Relaxed point defects in BaRh2Ge2 (I4/mmm)

Each is one defect in a periodic cell, named by the atoms that it adds and removes. Nearby atoms may have rearranged, and its site needn't be the most stable one. Unless it was free, the lattice is the bulk crystal's, which may come from another functional.

One Ba vacancy (Ba9Ge20Rh20), relaxed in r2SCAN:
49
Lattice="-8.3726 4.1863 0 -6.2794 -6.2794 -6.1063 4.1863 -4.1863 12.2126" pbc="T T T"
Ge -8.36 -4.201 -4.27
Rh -10.47 0.003 -3.055
Rh -10.465 -4.184 -3.033
Rh -6.281 -4.183 -3.015
Rh -12.557 -2.09 -3.016
Rh -8.371 -2.095 -3.04
Ge -6.278 -6.278 -1.797
Ge -10.457 -2.081 -1.805
Ge -6.272 -2.076 -1.811
Ge -2.066 -2.07 -1.829
Ba -8.37 -4.164 0.002
Ba -4.169 -4.166 0.009
Ba -4.085 0.01 0.002
Ba -8.357 0.114 0.002
Ge -6.277 -6.276 1.804
Ge -10.464 -2.078 1.815
Ge -6.271 -2.076 1.818
Ge -2.07 -2.067 1.836
Ge -6.291 2.116 1.834
Rh -8.373 -6.283 3.015
Rh -4.188 -6.285 3.044
Rh -10.47 -4.186 3.019
Rh -6.283 -4.183 3.041
Rh -8.37 -2.098 3.042
Rh -2.096 -4.181 3.064
Rh -4.183 -2.097 3.065
Rh 0.004 -2.093 3.088
Rh -6.278 0.006 3.062
Rh -2.092 0.004 3.091
Ge -4.175 -8.396 4.272
Ge -8.395 -4.212 4.271
Ge -4.195 -4.203 4.288
Ge -0.001 -4.202 4.291
Ge -4.189 -0.003 4.302
Ba -2.109 -6.393 6.104
Ba -6.381 -6.29 6.105
Ba -6.297 -2.114 6.098
Ba -2.096 -2.115 6.105
Ba 2.093 -2.093 6.106
Ge -8.4 -4.209 7.935
Ge -4.194 -4.204 7.917
Ge -0.008 -4.198 7.912
Ge -4.188 -0.001 7.903
Rh -2.095 -4.185 9.147
Rh 2.092 -4.189 9.122
Rh -4.185 -2.096 9.122
Rh 0 -2.096 9.139
Rh 0.005 -6.283 9.162
Ge -2.105 -2.078 10.376

One Rh vacancy (Ba10Ge20Rh19), relaxed in r2SCAN:
49
Lattice="-8.3726 4.1863 0 -6.2794 -6.2794 -6.1063 4.1863 -4.1863 12.2126" pbc="T T T"
Ba -6.268 -6.263 -6.065
Ge -8.199 -4.2 -4.059
Ge -4.359 -4.165 -4.046
Rh -12.504 -2.15 -3.074
Rh -8.424 -2.036 -3.071
Rh -10.416 -4.223 -3.046
Rh -10.513 0.034 -3.041
Ge -6.279 -6.15 -2.071
Ge -6.283 -2.227 -2.056
Ge -10.464 -2.097 -1.809
Ge -2.071 -2.053 -1.799
Ba -4.207 -8.35 -0.031
Ba -8.351 -4.197 -0.04
Ba -4.214 -4.19 -0.042
Ba -8.35 -0.026 -0.029
Ba -4.178 -0.01 -0.002
Ge -6.285 -6.274 1.819
Ge -10.465 -2.089 1.811
Ge -6.292 -2.122 1.802
Ge -2.116 -2.142 1.795
Ge -6.237 2.049 1.809
Rh -10.451 -4.169 3.047
Rh -4.214 -2.138 3.048
Rh 0.007 -2.095 3.019
Rh -2.142 -0.08 3.041
Rh -6.276 -0.022 3.05
Rh -8.377 -6.278 3.064
Rh -4.185 -6.28 3.054
Rh -6.298 -4.2 3.072
Rh -2.102 -4.199 3.062
Rh -8.373 -2.099 3.055
Ge -4.163 -8.354 4.318
Ge -8.382 -4.188 4.317
Ge -4.202 -4.203 4.306
Ge 0 -4.184 4.271
Ge -4.205 -0.048 4.3
Ba -2.092 -6.28 6.149
Ba -6.313 -2.102 6.137
Ba -2.076 -2.074 6.077
Ba -6.281 -6.282 6.161
Ge -4.223 -4.14 7.922
Ge 0.023 -4.131 7.923
Ge -4.177 0.023 7.914
Rh -2.101 -4.185 9.145
Rh 0.047 -6.196 9.167
Rh 2.125 -4.143 9.164
Rh -4.186 -2.071 9.165
Rh 0.008 -2.075 9.187
Ge -2.093 -2.097 10.395

One Ge vacancy (Ba10Ge19Rh20), relaxed in r2SCAN:
49
Lattice="-8.3726 4.1863 0 -6.2794 -6.2794 -6.1063 4.1863 -4.1863 12.2126" pbc="T T T"
Ba -6.276 -6.276 -6.05
Ge -8.359 -4.202 -4.209
Rh -10.465 -4.19 -3.007
Rh -6.285 -4.227 -3.023
Rh -12.601 -2.095 -3.035
Rh -8.396 -2.078 -3.024
Rh -10.453 0.03 -3.023
Ge -10.513 -2.075 -1.828
Ge -6.277 -2.124 -1.842
Ge -2.064 -2.061 -1.8
Ba -8.347 -4.21 -0.041
Ba -4.211 -4.204 -0.025
Ba -8.366 0.006 0.042
Ba -4.173 -0.006 0.053
Ge -6.286 -6.291 1.791
Ge -10.481 -2.11 1.816
Ge -6.283 -2.127 1.837
Ge -2.084 -2.102 1.885
Ge -6.291 2.098 1.892
Rh -8.37 -6.284 3.071
Rh -4.198 -6.299 3.064
Rh -10.465 -4.19 3.059
Rh -6.288 -4.21 3.079
Rh -2.117 -4.219 3.073
Rh -8.381 -2.104 3.054
Rh -4.194 -2.138 3.078
Rh 0.003 -2.061 3.07
Rh -6.252 -0.028 3.071
Rh -2.04 -0.013 3.068
Ge 0 -4.168 4.246
Ge -4.179 -8.378 4.311
Ge -8.38 -4.195 4.304
Ge -4.202 -4.226 4.316
Ge -4.132 -0.03 4.261
Ba -6.288 -2.091 6.121
Ba -2.055 -2.081 6.069
Ba 2.068 -2.076 6.062
Ba -6.294 -6.292 6.163
Ba -2.086 -6.296 6.158
Ge 0.009 -4.166 7.94
Ge -4.168 0.009 7.906
Ge -8.386 -4.187 8.012
Ge -4.178 -4.172 7.951
Rh 0.024 -6.254 9.192
Rh -2.085 -4.185 9.178
Rh 2.113 -4.173 9.157
Rh -4.168 -2.078 9.168
Rh 0.002 -2.091 9.189
Ge -2.088 -2.091 10.42
